Relaxed structures from a DFT study of a vacancy of Si in ZrSiO4 (I41/amd)

They can include metastable forms and reference structures, such as a clean host or a free molecule. Learned potentials proposed many of the starting structures, and made any amorphous part.

A periodic cell (O120Si29Zr30, charge -4), relaxed in DD-r2SCAN (25.7% exact exchange):
179
Lattice="-9.8774 3.2925 -8.9279 3.2925 9.8774 8.9279 9.8774 -3.2925 -8.9279" pbc="T T T"
O 0.015 1.222 -15.978
Si 0.007 0.012 -14.907
O 1.217 3.29 -14.458
O 1.232 0.01 -13.864
Zr 3.263 -0.004 -13.373
Si 0.003 3.304 -13.396
O -3.297 2.132 -12.977
O 3.296 2.086 -12.966
O 0.013 2.106 -12.329
O 0.008 4.516 -12.333
Si -3.297 3.308 -11.883
Si 3.291 3.292 -11.899
O 2.097 0.006 -11.497
O 4.514 -0.002 -11.461
O 2.069 6.587 -11.461
O -4.527 3.33 -10.85
O -2.068 3.331 -10.85
O 2.082 3.303 -10.834
O 4.501 3.282 -10.834
Si 3.281 0.002 -10.422
Zr -6.572 3.272 -10.413
Zr -0.021 3.278 -10.417
Si 3.301 6.582 -10.422
O 6.586 -1.213 -9.986
O 0.036 1.233 -9.98
O 6.576 1.209 -9.997
O 0.007 5.376 -9.996
O 3.287 1.212 -9.35
O 3.296 5.372 -9.35
O 3.289 7.794 -9.357
O -3.293 1.315 -9.257
O -3.3 5.39 -9.333
Zr 9.871 -3.289 -8.931
Si 0.014 0.003 -8.947
Si 6.579 0.005 -8.925
Zr -3.295 3.164 -8.891
Zr 3.291 3.292 -8.93
Si 0.004 6.579 -8.925
O -7.81 3.301 -8.497
O -5.4 3.306 -8.501
O -1.188 3.313 -8.498
O 1.228 3.308 -8.49
O 5.355 3.277 -8.49
O 1.231 0.004 -7.877
O 5.361 0.015 -7.873
O 7.792 0.011 -7.869
O -1.21 6.573 -7.869
O 1.222 6.569 -7.873
O 5.352 6.58 -7.877
Zr -3.289 6.556 -7.458
Zr 3.282 -0.006 -7.442
Si -6.597 3.296 -7.434
Si 0.01 3.307 -7.433
Si 6.573 3.277 -7.433
Zr 3.301 6.59 -7.442
O 3.284 2.082 -7.015
O -3.304 4.525 -6.966
O 3.298 4.502 -7.015
O 3.31 8.67 -7.044
O -3.299 2.08 -6.935
O 6.579 -2.039 -6.417
O 0.011 2.096 -6.366
O 6.577 2.07 -6.365
O -6.584 4.51 -6.372
O 0.006 4.514 -6.365
O 6.572 4.488 -6.366
O 0.003 8.624 -6.417
Si 3.291 3.292 -5.951
Zr -6.586 6.585 -5.951
Zr 6.623 6.583 -5.963
Zr 6.582 -0.039 -5.939
Si -3.306 3.3 -5.923
Zr 0.001 6.623 -5.939
O 2.069 0.007 -5.537
O 4.488 0.012 -5.536
O 8.67 0.007 -5.532
O -4.512 6.587 -5.53
O -2.087 6.577 -5.532
O 2.095 6.573 -5.536
O 4.514 6.578 -5.537
O -2.082 9.872 -4.967
O 2.079 9.883 -4.967
O -4.516 3.309 -4.852
O -2.086 3.311 -4.858
O 2.081 3.299 -4.888
O 4.501 3.285 -4.888
O 8.669 3.273 -4.858
Si 3.276 0.011 -4.47
Zr -0.007 3.302 -4.46
Zr 6.59 3.283 -4.46
Si -3.297 6.573 -4.468
Si 3.306 6.574 -4.47
Zr -0.001 9.877 -4.139
O 0.014 1.222 -4.029
O 6.579 1.232 -4.026
O 0.003 5.352 -4.026
O 6.569 5.362 -4.029
O 0.003 7.745 -4.049
O -6.591 7.791 -4.038
O 6.573 7.793 -4.034
O -3.293 1.206 -3.397
O 3.276 1.229 -3.412
O -3.302 5.361 -3.405
O 3.307 5.356 -3.412
O 9.876 5.378 -3.397
O -3.307 7.77 -3.401
O 3.312 7.771 -3.404
Si 0.004 0.005 -2.977
Zr -3.298 3.286 -2.971
Zr 3.291 3.292 -2.972
Zr 9.88 3.298 -2.971
Si 0.002 6.569 -2.955
Si 6.579 6.58 -2.977
Zr -3.166 9.875 -3.011
Zr 3.163 9.879 -3.011
O 1.211 3.296 -2.552
O 5.372 3.288 -2.552
O -5.392 9.871 -2.569
O -1.317 9.878 -2.645
O 1.315 9.876 -2.645
O -1.211 3.29 -2.545
O 7.794 3.295 -2.545
O 1.208 0.008 -1.906
O -1.227 6.546 -1.922
O 1.232 6.547 -1.923
O 5.375 6.577 -1.906
O 7.796 6.587 -1.917
Si 0.001 3.302 -1.48
Si 6.582 3.282 -1.48
Zr -3.274 6.599 -1.489
Zr 3.277 6.605 -1.485
Zr 9.876 6.585 -1.487
O 3.281 2.083 -1.068
O 3.302 4.502 -1.068
O 9.874 4.504 -1.058
O -3.331 8.644 -1.052
O 3.33 8.651 -1.053
O -3.332 11.103 -1.053
O -0.003 2.07 -0.441
O 0.005 4.487 -0.405
O 6.586 4.515 -0.441
O 6.586 8.667 -0.429
O -0.002 8.561 -0.329
Si 3.291 3.292 -0.004
Zr 6.59 6.581 -0.003
Zr 0.001 6.713 0.037
Si -3.309 9.874 -0.019
O -2.107 6.564 0.43
O 2.106 6.571 0.427
O 4.515 6.576 0.431
O 8.67 6.585 0.423
O 11.083 6.584 0.423
O 2.085 3.287 1.064
O 4.498 3.297 1.064
O -2.134 9.873 1.075
O 2.131 9.881 1.075
Zr -0.001 9.877 1.165
Zr -0.005 3.32 1.47
Si 3.303 6.581 1.494
Si 9.876 6.585 1.52
O 6.567 5.362 1.878
O 6.565 7.792 1.884
O 0.009 5.352 1.962
O 0.005 7.797 1.993
O 3.289 5.366 2.555
O 3.299 7.791 2.558
O -3.301 11.963 2.558
Si 6.576 6.573 2.949
Si 0.011 6.577 3.004
Zr 3.253 9.879 2.965
O -1.254 9.873 3.443
O 1.252 9.882 3.443
O 5.351 6.575 3.992
O 1.221 6.568 4.076
Si -0.001 9.877 4.433
Zr 3.32 6.589 4.483
O 3.303 8.669 4.894
O 6.563 8.691 5.524
O 2.079 9.875 7.011

A periodic cell (O120Si29Zr30, net moment 2 μB), relaxed in r2SCAN:
179
Lattice="-9.9343 3.3114 -8.9818 3.3114 9.9343 8.9818 9.9343 -3.3114 -8.9818" pbc="T T T"
O 0.003 1.218 -16.029
O 1.214 3.33 -14.507
O 1.191 0.003 -13.865
Si -0.025 3.305 -13.465
Zr 3.299 -0.01 -13.44
O -3.212 2.101 -12.976
O 3.323 2.093 -13.028
O -0.028 2.1 -12.361
O -0.06 4.5 -12.355
O -2.732 2.818 -12.071
Si 3.365 3.317 -11.98
O 2.09 6.612 -11.553
O 2.093 0.003 -11.534
O 4.532 0.002 -11.534
O 2.144 3.317 -10.892
O 4.561 3.316 -10.9
O -4.537 3.321 -10.657
Si 3.316 -0.003 -10.462
Zr -6.513 3.313 -10.452
Zr 0.161 3.306 -10.49
Si 3.307 6.62 -10.476
O 6.625 -1.206 -10.056
O 0.004 1.211 -10.061
O 6.631 1.234 -10.058
O 0.015 5.396 -10.064
O -3.247 1.224 -9.416
O 3.31 1.225 -9.402
O -3.249 5.382 -9.401
O 3.31 5.396 -9.408
O 3.296 7.833 -9.399
Si 6.627 0.015 -8.986
Zr -3.501 3.307 -8.96
Zr 3.351 3.311 -8.956
Si 0.007 6.619 -8.991
O -1.245 3.3 -8.751
O 1.208 3.297 -8.569
O 5.42 3.369 -8.586
O -7.891 3.303 -8.529
O -5.472 3.308 -8.403
O 1.225 -0.001 -7.908
O 5.401 0.013 -7.924
O 7.849 0.014 -7.92
O -1.211 6.627 -7.919
O 1.221 6.604 -7.913
O 5.407 6.615 -7.906
Si -0.088 3.292 -7.569
Zr 3.32 -0.014 -7.474
Si 6.642 3.377 -7.524
Zr -3.307 6.612 -7.49
Zr 3.322 6.624 -7.483
Si -6.731 3.306 -7.411
O 3.334 2.09 -7.065
O 3.308 4.522 -7.068
O -3.329 2.08 -7.04
O -3.332 4.533 -7.035
O 3.297 8.707 -7.044
O -0.081 2.083 -6.478
O 6.621 2.12 -6.523
O -0.085 4.506 -6.484
O -6.709 4.533 -6.355
O 6.637 4.554 -6.422
O 0.007 8.704 -6.414
O 6.618 -2.091 -6.325
Zr 6.623 0.113 -5.997
Si -3.335 3.305 -5.977
Si 3.304 3.307 -5.987
Zr -6.626 6.623 -5.975
Zr 0.001 6.581 -6.025
Zr 6.627 6.611 -5.955
Si 3.3 9.931 -5.981
O 2.109 0.006 -5.551
O 4.543 -0.039 -5.569
O 8.714 -0.044 -5.569
O -4.531 6.63 -5.558
O -2.085 6.624 -5.572
O 2.087 6.596 -5.565
O 4.525 6.608 -5.56
O -4.553 3.307 -4.904
O -2.112 3.302 -4.908
O 2.065 3.295 -4.944
O 4.515 3.319 -4.916
O 8.731 3.318 -4.918
O -2.082 9.92 -4.912
O 2.08 9.926 -4.905
Si 3.341 -0.004 -4.478
Zr 6.622 3.238 -4.498
Zr -0.016 3.284 -4.52
Si -3.303 6.626 -4.497
Si 3.307 6.598 -4.49
Zr -0.001 9.799 -4.49
O 6.648 1.266 -4.26
O -0.001 1.211 -4.085
O 0.01 5.366 -4.097
O 6.633 5.405 -4.058
O -6.606 7.847 -4.058
O 0.014 7.786 -4.081
O 6.629 7.841 -4.03
O -3.313 1.219 -3.411
O 3.338 1.219 -3.416
O -3.303 5.406 -3.428
O 3.309 5.387 -3.413
O 9.942 5.407 -3.411
O -3.291 7.845 -3.422
O 3.308 7.822 -3.42
Si 0.014 0 -2.989
Zr -3.311 3.313 -2.991
Zr 3.319 3.288 -2.988
Zr 9.924 3.328 -3.002
Si 0.02 6.564 -3.004
Si 6.634 6.605 -2.979
Zr -3.312 9.949 -2.981
Zr 3.316 9.902 -2.989
O -1.216 3.304 -2.577
O 1.219 3.3 -2.582
O 5.4 3.292 -2.558
O 7.851 3.293 -2.567
O -5.405 9.936 -2.564
O -1.198 9.937 -2.586
O 1.22 9.909 -2.583
O 1.22 0.001 -1.919
O -1.2 6.594 -1.943
O 1.233 6.599 -1.932
O 5.412 6.611 -1.907
O 7.849 6.61 -1.897
Si 0.006 3.306 -1.505
Si 6.627 3.28 -1.501
Zr -3.284 6.635 -1.516
Zr 3.327 6.602 -1.493
Zr 9.941 6.634 -1.48
Si 0.009 9.938 -1.496
O 3.296 2.093 -1.054
O 3.313 4.527 -1.058
O 9.941 4.531 -1.072
O -3.291 8.726 -1.077
O 3.32 8.707 -1.076
O -3.309 11.15 -1.062
O -0.002 2.098 -0.419
O 0.01 4.529 -0.433
O 6.618 4.506 -0.423
O -0.005 8.713 -0.433
O 6.622 8.712 -0.412
Zr 0.004 0.001 -0.015
Si 3.307 3.307 0.013
Zr 0.016 6.618 -0.007
Zr 6.631 6.607 0.009
Si -3.304 9.938 0.01
Si 3.318 9.924 0
O 2.102 6.622 0.424
O 4.537 6.617 0.431
O -2.073 6.672 0.391
O 11.15 6.656 0.448
O 8.72 6.648 0.455
O 2.092 3.318 1.094
O 4.529 3.288 1.084
O 2.099 9.906 1.068
O -2.083 9.954 1.08
Zr -0.003 3.302 1.497
Si 3.318 6.62 1.501
Si 9.938 6.659 1.533
Zr 0.009 9.932 1.502
O -0.006 5.4 1.916
O 6.627 5.395 1.926
O 0.018 7.837 1.917
O 6.619 7.831 1.928
O 3.316 5.404 2.575
O 3.318 7.839 2.573
O -3.395 12.019 2.632
Si 0.008 6.619 2.99
Si 6.628 6.614 3
Zr 3.319 9.929 2.99
O -1.212 9.934 3.426
O 1.224 9.927 3.42
O 1.224 6.601 4.069
O 5.412 6.622 4.077
Zr 3.317 6.631 4.495
Si 0.006 9.936 4.496
O 3.312 8.714 4.915
O 6.663 8.708 5.568
O 2.089 9.94 7.055

A periodic cell (O120Si29Zr30, charge -1, net moment 1 μB), relaxed in r2SCAN:
179
Lattice="-9.9343 3.3114 -8.9818 3.3114 9.9343 8.9818 9.9343 -3.3114 -8.9818" pbc="T T T"
O -0.02 1.224 -16.049
Si -0.002 0.006 -14.977
O 1.222 3.293 -14.537
O 1.208 0.02 -13.888
Zr 3.302 0.025 -13.452
Si -0.005 3.334 -13.465
O -3.319 2.068 -13.276
O 3.337 2.11 -13.019
O -0.026 2.117 -12.387
O 0.128 4.547 -12.394
O -2.485 4.11 -12.091
Zr -0.017 0.008 -11.987
Si 3.353 3.33 -11.956
O 2.091 0.017 -11.544
O 4.529 0.005 -11.541
O 2.118 6.637 -11.548
O -2.06 3.576 -10.965
O 2.141 3.315 -10.877
O 4.562 3.322 -10.87
O -4.6 3.293 -10.722
Si 3.309 0.006 -10.469
Zr 0.078 3.316 -10.482
Si 3.337 6.62 -10.474
Zr -6.507 3.304 -10.446
O 6.623 -1.24 -10.061
O 0.014 1.22 -10.061
O 6.627 1.196 -10.056
O 0.021 5.41 -10.064
O -3.258 1.216 -9.411
O 3.315 1.222 -9.393
O -3.3 5.44 -9.396
O 3.334 5.399 -9.4
O 3.327 7.834 -9.401
Zr -3.443 3.325 -9.103
Si 0.013 0.002 -8.987
Si 6.627 -0.025 -8.982
Si 0.006 6.62 -8.984
Zr 3.331 3.31 -8.948
O -1.225 3.303 -8.65
O 5.419 3.222 -8.478
O -7.876 3.322 -8.525
O 1.224 3.32 -8.547
O -5.436 3.328 -8.43
O 1.232 0.005 -7.912
O 5.4 -0.022 -7.923
O 7.854 -0.018 -7.925
O -1.219 6.632 -7.922
O 1.226 6.61 -7.915
O 5.411 6.608 -7.892
Zr 3.329 0.005 -7.471
Si -0.049 3.314 -7.524
Zr -3.31 6.608 -7.483
Zr 3.308 6.631 -7.48
Si 6.634 3.216 -7.392
Si -6.687 3.33 -7.436
O -3.324 2.08 -7.051
O -3.323 4.549 -7.054
O 3.327 4.532 -7.051
O 3.317 8.712 -7.055
O 3.301 2.098 -7.045
O 6.629 -2.157 -6.563
O -0.031 2.097 -6.44
O -6.68 4.548 -6.365
O -0.043 4.526 -6.434
O 6.637 4.507 -6.388
O 0.009 8.666 -6.442
O 6.633 2.059 -6.208
Zr 6.635 -0.195 -5.964
Zr 0.018 0.009 -5.994
Si -3.329 3.316 -6.009
Si 3.313 3.317 -5.974
Zr -6.626 6.636 -5.973
Zr -0.007 6.626 -5.969
Zr 6.624 6.653 -6.005
O 2.116 -0.005 -5.56
O 4.55 0.058 -5.558
O 8.729 0.064 -5.573
O -2.1 6.623 -5.562
O 2.097 6.604 -5.563
O 4.535 6.619 -5.555
O -4.535 6.634 -5.546
O -4.545 3.32 -4.92
O -2.111 3.313 -4.921
O 2.087 3.321 -4.915
O 4.536 3.322 -4.901
O 8.728 3.305 -4.898
O -2.096 9.916 -4.93
O 2.096 9.934 -4.926
Si 3.34 0.002 -4.475
Zr -0.018 3.316 -4.511
Zr 6.635 3.443 -4.46
Si -3.311 6.63 -4.478
Si 3.311 6.618 -4.488
Zr -0.002 10.047 -4.517
O 0.013 1.226 -4.087
O -0.011 5.394 -4.057
O 6.614 5.447 -4.078
O -0.007 7.833 -4.068
O 6.618 7.865 -4.065
O -6.605 7.855 -4.049
O -3.314 1.222 -3.436
O 3.317 1.232 -3.421
O -3.308 5.406 -3.407
O 3.317 5.401 -3.412
O 9.937 5.407 -3.432
O -3.304 7.841 -3.4
O 3.309 7.841 -3.421
Si 0.021 0.01 -3.003
Zr -3.315 3.311 -3.004
Zr 3.294 3.294 -2.981
Zr 9.97 3.313 -2.99
Si -0.006 6.631 -2.994
Si 6.617 6.665 -2.988
Zr -3.287 9.944 -2.993
O -1.223 3.309 -2.577
O 1.212 3.321 -2.573
O 5.432 3.281 -2.611
O 7.845 3.365 -2.585
O -5.385 9.925 -2.568
O -1.221 9.945 -2.568
O 1.228 9.945 -2.577
O 1.213 0.006 -1.919
O -1.217 6.617 -1.899
O 1.215 6.62 -1.919
O 5.397 6.637 -1.927
O 7.841 6.633 -1.939
Si -0.006 3.319 -1.5
Si 6.626 3.315 -1.503
Zr -3.294 6.602 -1.461
Zr 3.301 6.628 -1.499
Zr 9.945 6.612 -1.527
Si 0.006 9.948 -1.512
O 3.312 2.115 -1.066
O 3.327 4.54 -1.067
O 9.945 4.516 -1.092
O 3.317 8.719 -1.078
O -3.326 11.123 -1.064
O -3.298 8.676 -1.033
O 6.593 4.548 -0.451
O -0.005 2.1 -0.431
O 0.002 4.537 -0.425
O -0.009 8.72 -0.435
O 6.618 8.714 -0.427
Zr 0.02 0.004 -0.034
Si 3.313 3.323 0.01
Zr -0.001 6.63 0.012
Zr 6.622 6.621 -0.004
Si -3.309 9.916 0.008
O 8.714 6.543 0.373
O 11.164 6.544 0.366
O 2.092 6.632 0.426
O 4.528 6.628 0.424
O -2.09 6.533 0.498
O 2.092 3.328 1.078
O 4.525 3.316 1.091
O -2.092 9.948 1.084
O 2.109 9.923 1.069
Si 9.943 6.519 1.427
Zr -0.002 3.318 1.5
Si 3.312 6.629 1.498
Zr 0.017 9.962 1.484
O 0.034 5.414 1.931
O 6.614 5.403 1.908
O 6.643 7.84 1.917
O -0.009 7.852 1.925
O 3.305 5.415 2.575
O 3.322 7.85 2.566
O -3.37 12.038 2.607
Si 0.011 6.635 2.999
Si 6.624 6.616 2.987
O -1.226 9.931 3.42
O 1.226 9.933 3.409
O 5.404 6.62 4.057
O 1.232 6.652 4.068
Zr 3.33 6.638 4.493
Si 0.005 9.938 4.476
O 3.327 8.725 4.903
O 6.633 8.702 5.551
O 2.089 9.943 7.023

A periodic cell (O120Si29Zr30, charge -4), relaxed in r2SCAN:
179
Lattice="-9.9343 3.3114 -8.9818 3.3114 9.9343 8.9818 9.9343 -3.3114 -8.9818" pbc="T T T"
O 0.016 1.23 -16.075
Si 0.008 0.012 -14.996
O 1.225 3.309 -14.546
O 1.241 0.01 -13.946
Zr 3.282 -0.004 -13.453
Si 0.003 3.322 -13.477
O -3.316 2.143 -13.055
O 3.316 2.097 -13.045
O 0.013 2.117 -12.404
O 0.008 4.543 -12.407
Si -3.316 3.327 -11.955
Si 3.311 3.311 -11.971
O 2.108 0.006 -11.566
O 4.542 -0.002 -11.531
O 2.08 6.625 -11.531
O -4.552 3.346 -10.915
O -2.079 3.348 -10.914
O 2.093 3.322 -10.899
O 4.528 3.301 -10.899
Si 3.301 0.002 -10.485
Zr -6.609 3.291 -10.477
Zr -0.021 3.297 -10.48
Si 3.321 6.621 -10.485
O 6.615 1.217 -10.058
O 0.007 5.406 -10.058
O 6.625 -1.221 -10.047
O 0.035 1.24 -10.042
O 3.307 1.22 -9.407
O -3.318 5.42 -9.39
O 3.315 5.403 -9.407
O 3.308 7.84 -9.413
O -3.311 1.318 -9.316
Si 0.015 0.003 -9.002
Si 6.617 0.005 -8.98
Zr 3.311 3.311 -8.984
Si 0.004 6.618 -8.98
Zr -3.314 3.181 -8.944
O -5.429 3.324 -8.553
O -1.195 3.331 -8.55
O -7.855 3.32 -8.55
O 1.236 3.326 -8.543
O 5.386 3.296 -8.543
O 1.24 0.004 -7.925
O 5.392 0.014 -7.92
O 7.838 0.01 -7.916
O -1.217 6.613 -7.916
O 1.23 6.608 -7.92
O 5.382 6.618 -7.925
Zr 3.302 -0.006 -7.487
Si -6.634 3.315 -7.479
Si 0.01 3.326 -7.478
Si 6.611 3.296 -7.478
Zr -3.308 6.594 -7.504
Zr 3.32 6.629 -7.487
O 3.304 2.094 -7.058
O 3.318 4.529 -7.058
O 3.33 8.719 -7.086
O -3.318 2.092 -6.979
O -3.322 4.552 -7.01
O 6.618 -2.052 -6.452
O 0.004 8.674 -6.452
O 0.011 2.107 -6.405
O 6.616 2.081 -6.403
O -6.621 4.537 -6.411
O 0.006 4.541 -6.403
O 6.611 4.516 -6.405
Zr 6.621 -0.039 -5.976
Si -3.324 3.32 -5.961
Si 3.311 3.311 -5.988
Zr -6.623 6.623 -5.987
Zr 6.661 6.621 -5.999
Zr 0.001 6.662 -5.976
O 2.081 0.007 -5.572
O 4.515 0.012 -5.57
O 8.719 0.007 -5.566
O -4.538 6.625 -5.564
O -2.097 6.615 -5.566
O 2.106 6.611 -5.57
O 4.541 6.616 -5.572
O -2.092 9.929 -4.996
O 2.091 9.94 -4.996
O -4.542 3.328 -4.882
O -2.097 3.33 -4.889
O 2.093 3.318 -4.917
O 4.529 3.305 -4.917
O 8.718 3.292 -4.888
Si 3.296 0.011 -4.497
Zr -0.006 3.321 -4.488
Zr 6.628 3.302 -4.488
Si -3.315 6.612 -4.495
Si 3.326 6.612 -4.497
Zr 0 9.934 -4.169
O 0.014 1.23 -4.055
O 6.618 1.24 -4.05
O 0.004 5.382 -4.05
O 6.608 5.393 -4.055
O -6.629 7.837 -4.063
O 0.003 7.791 -4.073
O 6.612 7.839 -4.059
O -3.312 1.214 -3.419
O 3.296 1.236 -3.432
O -3.32 5.391 -3.425
O 3.326 5.386 -3.432
O 9.933 5.408 -3.419
O -3.325 7.817 -3.422
O 3.331 7.818 -3.425
Si 0.004 0.005 -2.995
Zr -3.316 3.306 -2.99
Zr 3.311 3.311 -2.99
Zr 9.938 3.317 -2.99
Si 0.003 6.607 -2.973
Si 6.617 6.618 -2.995
Zr -3.182 9.933 -3.031
Zr 3.181 9.936 -3.031
O -1.319 9.935 -2.659
O 1.318 9.933 -2.659
O -1.218 3.308 -2.562
O 1.22 3.315 -2.568
O 5.402 3.308 -2.568
O 7.84 3.314 -2.562
O -5.421 9.928 -2.585
O 1.216 0.007 -1.917
O -1.234 6.587 -1.932
O 1.24 6.588 -1.933
O 5.406 6.616 -1.917
O 7.843 6.626 -1.928
Si 0.002 3.321 -1.49
Si 6.62 3.302 -1.49
Zr -3.292 6.637 -1.498
Zr 3.297 6.643 -1.495
Zr 9.934 6.623 -1.497
O 3.301 2.094 -1.076
O 3.321 4.529 -1.076
O 9.931 4.532 -1.065
O -3.347 8.694 -1.06
O 3.347 8.701 -1.061
O -3.348 11.168 -1.061
O -0.003 2.08 -0.444
O 0.006 4.514 -0.409
O 6.625 4.543 -0.444
O 6.625 8.717 -0.431
O -0.002 8.616 -0.334
Zr -0.006 0.004 -0.004
Si 3.311 3.311 -0.004
Zr 6.628 6.619 -0.004
Zr 0.001 6.753 0.038
Si -3.328 9.931 -0.02
O -2.117 6.603 0.432
O 2.117 6.61 0.429
O 4.542 6.614 0.432
O 8.719 6.623 0.426
O 11.148 6.622 0.426
O 2.096 3.306 1.07
O 4.525 3.316 1.07
O -2.144 9.93 1.08
O 2.142 9.938 1.08
Zr -0.001 9.934 1.176
Zr -0.004 3.34 1.478
Si 3.322 6.619 1.502
Si 9.934 6.623 1.53
O 6.606 5.393 1.889
O 6.603 7.838 1.895
O 0.01 5.382 1.971
O 0.005 7.842 2.003
O 3.308 5.397 2.571
O 3.318 7.838 2.573
O -3.319 12.031 2.573
Si 0.012 6.614 3.021
Si 6.613 6.611 2.967
Zr 3.272 9.936 2.983
O -1.26 9.93 3.459
O 1.259 9.939 3.459
O 5.381 6.613 4.017
O 1.229 6.606 4.1
Zr 3.339 6.627 4.511
Si -0.001 9.934 4.459
O 3.321 8.718 4.923
O 6.603 8.739 5.557
O 2.09 9.931 7.054

A periodic cell (O120Si29Zr30, net moment 2 μB), relaxed in HSEsol:
179
Lattice="-9.8606 3.2869 -8.9047 3.2869 9.8606 8.9047 9.8606 -3.2869 -8.9047" pbc="T T T"
O 0.006 1.211 -15.895
O 1.203 3.315 -14.402
O 1.181 -0.006 -13.741
Si -0.019 3.278 -13.354
Zr 3.273 -0.012 -13.325
O 3.294 2.077 -12.928
O -3.1 2.123 -12.587
O 0.003 2.077 -12.258
O -0.061 4.461 -12.244
Si 3.34 3.292 -11.883
O -2.503 2.621 -11.697
O 2.069 6.563 -11.464
O 2.078 0 -11.442
O 4.499 0.005 -11.442
O 2.132 3.295 -10.793
O 4.529 3.291 -10.809
O -4.506 3.304 -10.562
Si 3.292 -0.003 -10.373
Zr -6.46 3.293 -10.362
Zr 0.166 3.283 -10.402
Si 3.276 6.573 -10.389
O 6.575 -1.188 -9.978
O -0.005 1.202 -9.987
O 6.584 1.236 -9.985
O 0.018 5.357 -9.987
O -3.224 1.207 -9.335
O 3.281 1.219 -9.319
O -3.229 5.344 -9.31
O 3.28 5.357 -9.325
O 3.263 7.778 -9.314
Si 6.577 0.028 -8.912
Zr -3.486 3.285 -8.884
Zr 3.327 3.288 -8.885
Si 0.006 6.573 -8.918
O -1.24 3.274 -8.694
O -7.84 3.276 -8.462
O 1.197 3.27 -8.504
O 5.379 3.374 -8.539
O -5.438 3.283 -8.332
O 5.355 0.03 -7.859
O 7.794 0.026 -7.853
O 1.214 0.004 -7.836
O -1.204 6.578 -7.848
O 1.211 6.555 -7.841
O 5.363 6.573 -7.839
Si -0.095 3.264 -7.511
Si 6.596 3.394 -7.486
Zr 3.295 -0.015 -7.413
Zr -3.285 6.563 -7.432
Zr 3.297 6.575 -7.422
Si -6.691 3.281 -7.346
O -3.307 2.063 -6.99
O 3.314 2.075 -7.018
O -3.312 4.501 -6.982
O 3.279 4.49 -7.02
O 3.261 8.643 -6.99
O 6.584 2.138 -6.509
O -0.088 2.064 -6.421
O -0.091 4.47 -6.429
O 6.588 4.543 -6.373
O 0.006 8.648 -6.353
O -6.667 4.501 -6.294
O 6.57 -2.061 -6.199
Zr 0 6.525 -5.984
Zr 6.567 0.186 -5.948
Si -3.313 3.279 -5.929
Si 3.275 3.283 -5.943
Zr -6.578 6.575 -5.93
Zr 6.577 6.564 -5.897
Si 3.272 9.858 -5.928
O 4.508 -0.057 -5.532
O 8.639 -0.062 -5.515
O 2.09 0.01 -5.513
O 2.068 6.547 -5.527
O -4.499 6.583 -5.522
O -2.068 6.576 -5.538
O 4.488 6.562 -5.524
O -4.522 3.281 -4.857
O -2.099 3.275 -4.863
O 2.045 3.268 -4.903
O 4.477 3.297 -4.874
O 8.663 3.283 -4.873
O -2.067 9.844 -4.862
O 2.061 9.861 -4.85
Zr 6.565 3.169 -4.48
Zr -0.018 3.252 -4.486
Si 3.282 6.547 -4.456
Si -3.279 6.579 -4.467
Zr -0.004 9.691 -4.452
Si 3.314 -0.005 -4.444
O 6.566 1.24 -4.273
O -0.005 1.199 -4.057
O 0.013 5.316 -4.078
O 0.011 7.712 -4.065
O 6.584 5.359 -4.033
O -6.56 7.789 -4.036
O 6.585 7.782 -3.997
O -3.289 1.211 -3.371
O 3.31 1.21 -3.386
O 3.283 5.344 -3.381
O -3.279 5.367 -3.401
O 9.867 5.367 -3.374
O -3.264 7.79 -3.394
O 3.284 7.762 -3.386
Si 0.01 -0.002 -2.962
Zr -3.287 3.291 -2.968
Zr 3.295 3.262 -2.968
Zr 9.843 3.305 -2.98
Si 0.023 6.5 -2.984
Si 6.588 6.546 -2.955
Zr 3.299 9.821 -2.963
Zr -3.295 9.879 -2.957
O -1.208 3.278 -2.566
O 1.21 3.272 -2.572
O 7.793 3.256 -2.552
O 1.211 9.796 -2.566
O -5.369 9.864 -2.55
O -1.182 9.867 -2.581
O 5.355 3.258 -2.546
O 1.209 0 -1.896
O -1.189 6.538 -1.931
O 1.227 6.547 -1.915
O 5.374 6.561 -1.884
O 7.793 6.557 -1.868
Si 0.006 3.278 -1.497
Si 6.575 3.253 -1.494
Zr -3.259 6.593 -1.516
Zr 3.306 6.551 -1.484
Zr 9.865 6.593 -1.458
Si 0.008 9.846 -1.48
O 3.265 2.078 -1.055
O 3.287 4.494 -1.061
O 9.866 4.506 -1.065
O 3.301 8.641 -1.074
O -3.264 8.671 -1.084
O -3.283 11.073 -1.064
O -0.003 2.081 -0.411
O 0.012 4.494 -0.43
O 6.569 4.473 -0.418
O -0.013 8.637 -0.419
O 6.572 8.647 -0.402
Zr -0.002 0.002 -0.012
Si 3.279 3.284 0.009
Zr 0.017 6.562 -0.012
Zr 6.582 6.558 0.009
Si -3.279 9.871 0.007
Si 3.291 9.851 -0.002
O 2.086 6.574 0.41
O 4.505 6.567 0.419
O -2.053 6.654 0.358
O 8.655 6.632 0.465
O 11.063 6.639 0.457
O 2.073 3.296 1.086
O 4.492 3.264 1.078
O 2.079 9.829 1.063
O -2.067 9.886 1.074
Zr -0.007 3.275 1.48
Si 3.293 6.571 1.485
Si 9.862 6.646 1.546
Zr 0.006 9.856 1.492
O -0.014 5.357 1.886
O 6.579 5.354 1.901
O 0.017 7.777 1.894
O 6.561 7.773 1.905
O 3.289 5.364 2.557
O 3.292 7.782 2.556
O -3.376 11.931 2.619
Si 0.004 6.566 2.961
Si 6.576 6.564 2.974
Zr 3.292 9.854 2.963
O -1.201 9.864 3.389
O 1.215 9.854 3.385
O 1.212 6.549 4.037
O 5.369 6.571 4.048
Zr 3.287 6.581 4.454
Si 0.006 9.863 4.46
O 3.284 8.648 4.867
O 6.612 8.642 5.524
O 2.069 9.866 7.005
